Relaxed structures from a DFT study of cyclo[CH(Si)CHCHCHCH] adsorbed on Si-terminated TiSi(210) (axes b < c < a)

They can include metastable forms and reference structures, such as a clean host or a free molecule. Learned potentials proposed many of the starting structures, and made any amorphous part.

A slab (C5H5Si33Ti32), relaxed in rev-vdW-DF2 with the first 36 atoms held:
75
Lattice="10.9641 0 0 -4.5495 8.8918 0 0 0 25" pbc="T T F"
Si -0.157 1.901 6
Si 4.657 3.206 6
Si -2.432 6.347 6
Si 2.382 7.652 6
Ti 2.087 3.151 6.142
Ti 6.984 4.295 6.142
Ti -0.188 7.597 6.142
Ti 4.709 8.741 6.142
Ti 1.447 0.019 6.636
Ti 6.344 1.162 6.636
Ti -0.828 4.465 6.636
Ti 4.069 5.608 6.636
Si 3.774 1.107 6.778
Si 8.588 2.413 6.778
Si 1.499 5.553 6.778
Si 6.313 6.859 6.778
Si 8.401 0.67 8.426
Si 2.251 1.975 8.426
Si 6.126 5.116 8.426
Si -0.024 6.421 8.426
Ti -0.319 1.92 8.568
Ti 4.578 3.064 8.568
Ti -2.594 6.366 8.568
Ti 2.303 7.51 8.568
Ti 7.73 3.234 9.062
Ti 1.663 4.377 9.062
Ti 5.455 7.68 9.062
Ti -0.612 8.823 9.062
Si 6.182 1.181 9.204
Si -0.907 4.322 9.204
Si 3.907 5.627 9.204
Si -3.182 8.768 9.204
Si -0.155 0.744 10.852
Si 3.72 3.885 10.852
Si -2.43 5.19 10.852
Si 1.445 8.331 10.852
Ti 8.227 0.699 11.037
Ti 2.173 1.818 11.033
Ti 5.954 5.146 11.032
Ti -0.1 6.27 11.042
Ti 5.318 2 11.499
Ti -0.749 3.138 11.509
Ti 3.047 6.432 11.502
Ti -3.026 7.59 11.501
Si 7.627 3.132 11.633
Si 1.515 4.336 11.618
Si 5.342 7.581 11.613
Si -0.765 8.807 11.676
Ti -0.206 0.615 13.347
Ti 3.581 3.953 13.339
Ti -2.453 5.069 13.354
Ti 1.32 8.325 13.388
Si 1.32 2.703 13.493
Si 6.222 3.997 13.499
Si -0.973 7.151 13.508
Si 3.921 8.355 13.488
Ti 7.838 1.897 13.799
Ti 0.669 5.249 13.765
Ti 5.582 6.375 13.771
Ti 2.969 0.814 13.945
Si 5.189 2.009 14.078
Si -0.926 3.157 14.199
Si 2.971 6.276 14.173
Si -3.21 7.6 14.167
Si 5.46 0.301 15.603
H 1.413 1.825 16.229
C 2.458 1.717 16.517
H -1.855 8.405 16.593
C 3.13 0.508 16.662
C 3.308 2.78 17
H 3.055 3.84 16.966
C 4.475 0.79 17.238
C 4.484 2.248 17.454
H 5.338 2.801 17.841
H 4.832 0.133 18.041

A slab (C5H5Si33Ti32), relaxed in rev-vdW-DF2 with the first 36 atoms held:
75
Lattice="10.9641 0 0 -4.5495 8.8918 0 0 0 25" pbc="T T F"
Si -0.157 1.901 6
Si 4.657 3.206 6
Si -2.432 6.347 6
Si 2.382 7.652 6
Ti 2.087 3.151 6.142
Ti 6.984 4.295 6.142
Ti -0.188 7.597 6.142
Ti 4.709 8.741 6.142
Ti 1.447 0.019 6.636
Ti 6.344 1.162 6.636
Ti -0.828 4.465 6.636
Ti 4.069 5.608 6.636
Si 3.774 1.107 6.778
Si 8.588 2.413 6.778
Si 1.499 5.553 6.778
Si 6.313 6.859 6.778
Si 8.401 0.67 8.426
Si 2.251 1.975 8.426
Si 6.126 5.116 8.426
Si -0.024 6.421 8.426
Ti -0.319 1.92 8.568
Ti 4.578 3.064 8.568
Ti -2.594 6.366 8.568
Ti 2.303 7.51 8.568
Ti 7.73 3.234 9.062
Ti 1.663 4.377 9.062
Ti 5.455 7.68 9.062
Ti -0.612 8.823 9.062
Si 6.182 1.181 9.204
Si -0.907 4.322 9.204
Si 3.907 5.627 9.204
Si -3.182 8.768 9.204
Si -0.155 0.744 10.852
Si 3.72 3.885 10.852
Si -2.43 5.19 10.852
Si 1.445 8.331 10.852
Ti 8.236 0.679 11.047
Ti 2.187 1.812 11.02
Ti 5.951 5.12 11.046
Ti -0.106 6.272 11.049
Ti 5.311 2.005 11.538
Ti -0.761 3.145 11.492
Ti 3.046 6.436 11.526
Ti -3.008 7.598 11.502
Si 7.625 3.125 11.603
Si 1.515 4.345 11.599
Si 5.356 7.562 11.62
Si -0.745 8.803 11.686
Ti -0.217 0.607 13.343
Ti -2.468 5.077 13.35
Si 1.229 2.684 13.353
Ti 3.536 3.779 13.362
Ti 1.358 8.306 13.356
Si 6.206 3.912 13.479
Si -0.94 7.176 13.547
Si 3.928 8.33 13.525
Ti 7.951 1.885 13.717
Ti 0.651 5.244 13.748
Ti 5.664 6.365 13.797
Ti 2.977 0.907 13.922
Si -0.906 3.189 14.212
Si 2.956 6.205 14.212
Si -3.167 7.651 14.173
Si 5.428 1.767 14.289
Si 4.755 4.936 15.493
C 2.806 2.688 15.761
H 1.877 3.244 15.896
C 2.852 1.314 16.221
C 5.055 2.125 16.221
C 4.093 3.321 16.31
H 1.985 0.677 16.392
C 4.174 0.944 16.428
H -0.025 8.847 16.726
H 5.978 2.171 16.81
H 3.913 3.549 17.387

A slab (C5H5Si33Ti32), relaxed in rev-vdW-DF2 with the first 36 atoms held:
75
Lattice="10.9641 0 0 -4.5495 8.8918 0 0 0 25" pbc="T T F"
Si -0.157 1.901 6
Si 4.657 3.206 6
Si -2.432 6.347 6
Si 2.382 7.652 6
Ti 2.087 3.151 6.142
Ti 6.984 4.295 6.142
Ti -0.188 7.597 6.142
Ti 4.709 8.741 6.142
Ti 1.447 0.019 6.636
Ti 6.344 1.162 6.636
Ti -0.828 4.465 6.636
Ti 4.069 5.608 6.636
Si 3.774 1.107 6.778
Si 8.588 2.413 6.778
Si 1.499 5.553 6.778
Si 6.313 6.859 6.778
Si 8.401 0.67 8.426
Si 2.251 1.975 8.426
Si 6.126 5.116 8.426
Si -0.024 6.421 8.426
Ti -0.319 1.92 8.568
Ti 4.578 3.064 8.568
Ti -2.594 6.366 8.568
Ti 2.303 7.51 8.568
Ti 7.73 3.234 9.062
Ti 1.663 4.377 9.062
Ti 5.455 7.68 9.062
Ti -0.612 8.823 9.062
Si 6.182 1.181 9.204
Si -0.907 4.322 9.204
Si 3.907 5.627 9.204
Si -3.182 8.768 9.204
Si -0.155 0.744 10.852
Si 3.72 3.885 10.852
Si -2.43 5.19 10.852
Si 1.445 8.331 10.852
Ti 8.236 0.74 10.989
Ti 2.167 1.827 11.035
Ti 5.96 5.125 11.043
Ti -0.101 6.272 11.039
Ti 5.326 2.007 11.498
Ti -0.746 3.148 11.507
Ti 3.049 6.429 11.515
Ti -3.011 7.579 11.498
Si 1.517 4.348 11.629
Si 5.375 7.56 11.605
Si -0.764 8.795 11.611
Si 7.634 3.131 11.703
Si 3.736 8.389 13.171
Ti -0.286 0.619 13.374
Ti 3.584 3.94 13.355
Ti -2.487 5.094 13.367
Ti 1.238 8.373 13.364
Si 1.297 2.725 13.512
Si 6.175 3.934 13.547
Si -0.974 7.162 13.513
Ti 2.916 0.811 13.758
Ti 0.664 5.277 13.774
Ti 5.577 6.39 13.821
Ti 7.883 1.863 13.968
Si 5.175 1.865 14.132
Si -0.928 3.225 14.165
Si 2.969 6.328 14.235
Si -3.186 7.631 14.191
Si 4.699 8.263 15.285
C 8.171 1.553 16.643
H 8.95 2.311 16.642
H 6.335 2.758 16.647
C 6.81 1.779 16.697
C 8.418 0.102 16.908
C 6.138 0.533 17.022
H 5.058 0.414 17.105
C 2.518 8.441 17.172
H 2.325 7.393 17.394
H 4.623 8.79 17.686

A slab (C5H5Si33Ti32), relaxed in rev-vdW-DF2 with the first 36 atoms held:
75
Lattice="10.9641 0 0 -4.5495 8.8918 0 0 0 25" pbc="T T F"
Si -0.157 1.901 6
Si 4.657 3.206 6
Si -2.432 6.347 6
Si 2.382 7.652 6
Ti 2.087 3.151 6.142
Ti 6.984 4.295 6.142
Ti -0.188 7.597 6.142
Ti 4.709 8.741 6.142
Ti 1.447 0.019 6.636
Ti 6.344 1.162 6.636
Ti -0.828 4.465 6.636
Ti 4.069 5.608 6.636
Si 3.774 1.107 6.778
Si 8.588 2.413 6.778
Si 1.499 5.553 6.778
Si 6.313 6.859 6.778
Si 8.401 0.67 8.426
Si 2.251 1.975 8.426
Si 6.126 5.116 8.426
Si -0.024 6.421 8.426
Ti -0.319 1.92 8.568
Ti 4.578 3.064 8.568
Ti -2.594 6.366 8.568
Ti 2.303 7.51 8.568
Ti 7.73 3.234 9.062
Ti 1.663 4.377 9.062
Ti 5.455 7.68 9.062
Ti -0.612 8.823 9.062
Si 6.182 1.181 9.204
Si -0.907 4.322 9.204
Si 3.907 5.627 9.204
Si -3.182 8.768 9.204
Si -0.155 0.744 10.852
Si 3.72 3.885 10.852
Si -2.43 5.19 10.852
Si 1.445 8.331 10.852
Ti 8.232 0.714 11.018
Ti 2.168 1.829 11.038
Ti -0.103 6.276 11.034
Ti 5.96 5.129 11.056
Ti 5.326 1.998 11.514
Ti -0.74 3.157 11.492
Ti 3.049 6.438 11.509
Ti -3.024 7.582 11.523
Si 1.52 4.356 11.626
Si 5.361 7.571 11.608
Si -0.766 8.794 11.622
Si 7.641 3.122 11.696
Ti -0.263 0.699 13.325
Ti 1.268 8.355 13.348
Si 3.8 8.35 13.306
Ti 3.592 3.927 13.354
Ti -2.507 5.117 13.365
Si 1.307 2.756 13.521
Si 6.186 3.884 13.543
Si -0.987 7.179 13.516
Ti 2.901 0.818 13.771
Ti 0.652 5.295 13.761
Ti 5.562 6.318 13.771
Ti 7.92 1.855 13.98
Si -0.931 3.262 14.145
Si 5.193 1.833 14.174
Si 2.951 6.286 14.207
Si -3.242 7.652 14.229
Si 5.269 8.348 15.275
H 6.868 0.117 16.275
H 7.261 2.763 16.393
C 7.798 0.624 16.52
C 8.01 1.994 16.604
C 4.459 8.828 17.022
C 9.301 2.226 17.209
H -1.226 3.209 17.375
C 9.884 1.022 17.5
H 4.339 7.906 17.601
H -0.091 0.867 17.928
